Relaxed crystal structures

ZnVO(SeO3)2 (P21/c), relaxed in r2SCAN+U:
{"group": "P2_1/c", "cell": {"a": 7.444, "b": 12.549, "c": 7.749, "beta": 120.95}, "sites": [["Zn", "4e", 0.2148, 0.008, 0.0108], ["V", "4e", 0.4652, 0.7457, 0.223], ["Se", "4e", 0.0343, 0.2324, 0.1072], ["Se", "4e", 0.3402, 0.0103, 0.659], ["O", "4e", 0.0297, 0.0952, 0.0731], ["O", "4e", 0.1643, 0.7264, 0.1207], ["O", "4e", 0.185, 0.0362, 0.7499], ["O", "4e", 0.2346, 0.2353, 0.572], ["O", "4e", 0.4418, 0.5953, 0.7142], ["O", "4e", 0.4689, 0.7307, 0.0174], ["O", "4e", 0.4992, 0.5926, 0.3094]]}

TiV2O6 (Pbcn), relaxed in r2SCAN+U:
{"group": "Pbcn", "cell": {"a": 13.497, "b": 5.398, "c": 4.915}, "sites": [["Ti", "4c", 0, 0.3212, 0.25], ["V", "8d", 0.3327, 0.3355, 0.2332], ["O", "8d", 0.0921, 0.122, 0.0789], ["O", "8d", 0.4229, 0.1269, 0.0857], ["O", "8d", 0.7582, 0.1246, 0.0915]]}

SrTiV3O10 (P-1), relaxed in r2SCAN+U:
{"group": "P-1", "cell": {"a": 6.189, "b": 7.34, "c": 9.048, "alpha": 89.65, "beta": 87.6, "gamma": 72.54}, "sites": [["Sr", "2i", 0.1942, 0.2005, 0.0151], ["V", "2i", 0.1193, 0.9661, 0.6635], ["V", "2i", 0.1304, 0.4719, 0.6612], ["V", "2i", 0.4581, 0.3811, 0.3389], ["Ti", "2i", 0.47, 0.8867, 0.3361], ["O", "2i", 0.0715, 0.4956, 0.8402], ["O", "2i", 0.0824, 0.9626, 0.8443], ["O", "2i", 0.1535, 0.9712, 0.3973], ["O", "2i", 0.1761, 0.4528, 0.4093], ["O", "2i", 0.1906, 0.1934, 0.6473], ["O", "2i", 0.2038, 0.7065, 0.6292], ["O", "2i", 0.435, 0.3661, 0.1642], ["O", "2i", 0.4532, 0.9197, 0.1494], ["O", "2i", 0.4686, 0.877, 0.6043], ["O", "2i", 0.4677, 0.3892, 0.6337]]}
